Relaxed structures: Fd-3m Ti2C(100) on F-43m AlSb(100)

1 cell of Ti2C(100) on 2 of AlSb(100), with [01-1] along [001]; the film is strained by +1.2% and +1.2% in the plane and −1.9% along its normal. The learned potential PET-MAD placed the film on the substrate, for up to three pairs of terminations. DFT then relaxed up to 6 Å on each side of the interface, with the rest of the substrate held and the rest of the film rigid, and the same atoms of each slab alone.

The interface (16 Al, 12 C, 16 Sb and 24 Ti atoms), relaxed in r2SCAN+rVV10:
68
Lattice="4.3594 4.3594 0 -4.3594 4.3594 0 0 0 50.4" pbc="T T F"
Sb 2.084 4.363 7.222
Al 2.192 2.814 9.236
Al 2.196 5.917 9.23
Sb 0.013 2.181 10.632
Sb 0.017 6.556 10.625
Al -4.339 4.366 12.188
Al -0.022 4.369 12.176
Sb -2.18 4.359 13.716
Sb 2.18 4.359 13.716
Al -2.18 2.18 15.257
Al 2.18 2.18 15.257
Sb 0 2.18 16.799
Sb 0 6.539 16.799
Al 0 0 18.34
Al 0 4.359 18.34
Sb -2.18 4.359 19.881
Sb 2.18 4.359 19.881
Al -2.18 2.18 21.423
Al 2.18 2.18 21.423
Sb 0 2.18 22.964
Sb 0 6.539 22.964
Al 0 0 24.505
Al 0 4.359 24.505
Sb -2.18 4.359 26.047
Sb 2.18 4.359 26.047
Al -2.151 6.538 27.491
Al 2.179 6.538 27.654
Sb 0.134 2.235 29.086
Sb -0.117 6.504 29.162
Al 4.279 4.421 30.687
Al 0.018 4.326 30.913
Sb -2.122 2.259 31.427
C 0.018 0.064 32.684
C 2.178 2.214 32.735
Ti 2.253 4.276 32.83
Ti -0.148 6.631 32.796
Ti -2.23 4.539 32.919
Ti 0.167 2.196 32.957
Ti 4.321 4.344 34.825
Ti 2.266 2.3 34.911
C 2.214 4.425 34.894
Ti 0.089 4.486 34.934
Ti 2.131 6.539 34.884
C 0.023 6.602 34.878
C -2.155 2.244 36.98
Ti -0.052 2.319 36.998
Ti -2.08 4.346 37.001
C 0.031 4.43 37.001
Ti 2.139 4.501 36.969
Ti 0.098 6.539 36.966
Ti 0.1 0.139 39.071
C 0.025 2.247 39.088
Ti 2.136 2.175 39.07
Ti -2.082 2.317 39.081
C -2.149 4.422 39.089
Ti -0.044 4.353 39.082
Ti 2.271 4.358 41.114
Ti -0.04 6.67 41.114
C 0.02 0.057 41.151
Ti 0.101 2.169 41.172
C 2.216 2.252 41.153
Ti -2.228 4.502 41.172
Ti 0.116 4.516 43.047
Ti 2.118 6.518 43.039
Ti 2.291 2.329 43.198
Ti 4.302 4.341 43.196
C 2.201 4.43 43.316
C 0.032 6.599 43.317

The strained slab of Fd-3m Ti2C(100) alone (12 C and 24 Ti atoms), relaxed in r2SCAN+rVV10:
36
Lattice="4.3594 4.3594 0 -4.3594 4.3594 0 0 0 24" pbc="T T F"
C 0.031 0.075 6.646
C 2.185 2.228 6.646
Ti 2.283 4.336 6.794
Ti -0.067 6.686 6.794
Ti 0.119 2.14 6.885
Ti -2.262 4.522 6.886
Ti 2.257 2.3 8.825
C 2.208 4.411 8.847
Ti 4.319 4.362 8.824
Ti 0.097 4.499 8.838
Ti 2.12 6.523 8.838
C 0.008 6.611 8.847
C -2.163 2.24 10.936
C 0.02 4.423 10.936
Ti 2.126 4.493 10.925
Ti 0.09 6.529 10.924
Ti -0.06 2.32 10.953
Ti -2.083 4.343 10.954
Ti 0.091 0.135 13.023
C 0.017 2.243 13.04
Ti 2.127 2.171 13.022
Ti -2.091 2.313 13.033
Ti -0.053 4.349 13.034
C -2.158 4.418 13.041
C 0.011 0.053 15.103
Ti 0.093 2.165 15.123
C 2.207 2.248 15.104
Ti 2.262 4.354 15.066
Ti -2.237 4.498 15.124
Ti -0.048 6.666 15.066
Ti 0.108 4.512 16.999
Ti 2.109 6.514 16.991
Ti 4.293 4.337 17.148
Ti 2.282 2.325 17.15
C 2.193 4.426 17.268
C 0.023 6.595 17.269

The interface (16 Al, 12 C, 16 Sb and 24 Ti atoms), relaxed in r2SCAN+rVV10:
68
Lattice="4.3594 4.3594 0 -4.3594 4.3594 0 0 0 48" pbc="T T F"
Sb -1.899 4.371 6.981
Sb 1.915 4.372 6.975
Al 0.007 0.039 7.713
Al -2.176 2.189 8.561
Al -2.163 6.553 8.561
Sb 0.01 2.143 10.153
Sb 0.01 6.577 10.159
Al 0 0 11.691
Al 0 4.359 11.691
Sb -2.18 4.359 13.232
Sb 2.18 4.359 13.232
Al -2.18 2.18 14.774
Al 2.18 2.18 14.774
Sb 0 2.18 16.315
Sb 0 6.539 16.315
Al 0 0 17.856
Al 0 4.359 17.856
Sb -2.18 4.359 19.397
Sb 2.18 4.359 19.397
Al -2.18 2.18 20.939
Al 2.18 2.18 20.939
Sb 0 2.18 22.48
Sb 0 6.539 22.48
Al 0 0 24.021
Al 0 4.359 24.021
Sb -2.176 4.191 25.578
Sb 2.172 4.288 25.555
Al 2.004 2.03 27.023
Al 2.225 6.394 27.229
Sb -0.145 7.062 28.396
Sb 0.085 2.359 28.82
Al 2.199 4.481 29.149
Ti -2.195 2.417 30.562
Ti -4.18 4.421 30.624
C -2.113 4.484 30.561
C 0.028 6.603 30.556
Ti -0.073 4.513 30.658
Ti -2.096 6.506 30.686
C 0.039 0.101 32.694
Ti -0.027 2.222 32.732
C -2.142 2.277 32.656
Ti -2.195 4.397 32.711
Ti 2.283 4.528 32.667
Ti 0.116 6.722 32.662
Ti -0.046 0.163 34.769
Ti -2.085 2.203 34.756
C 0.025 2.271 34.799
Ti 2.136 2.353 34.803
Ti 0.107 4.382 34.804
C 2.21 4.457 34.775
Ti 0.101 2.348 36.882
C 2.208 2.278 36.888
Ti 2.139 4.384 36.883
Ti -2.077 4.529 36.872
C 0.033 4.453 36.889
Ti -0.041 6.565 36.871
Ti -2.217 2.341 38.914
Ti -4.266 4.389 38.915
C -2.157 4.447 38.951
Ti -0.046 4.533 38.973
Ti -2.076 6.559 38.972
C 0.039 6.642 38.953
Ti -0.06 2.189 40.839
Ti 2.299 4.547 40.847
Ti -2.234 4.372 40.997
Ti 0.114 6.719 40.999
C 0.025 0.101 41.117
C -2.145 2.27 41.117
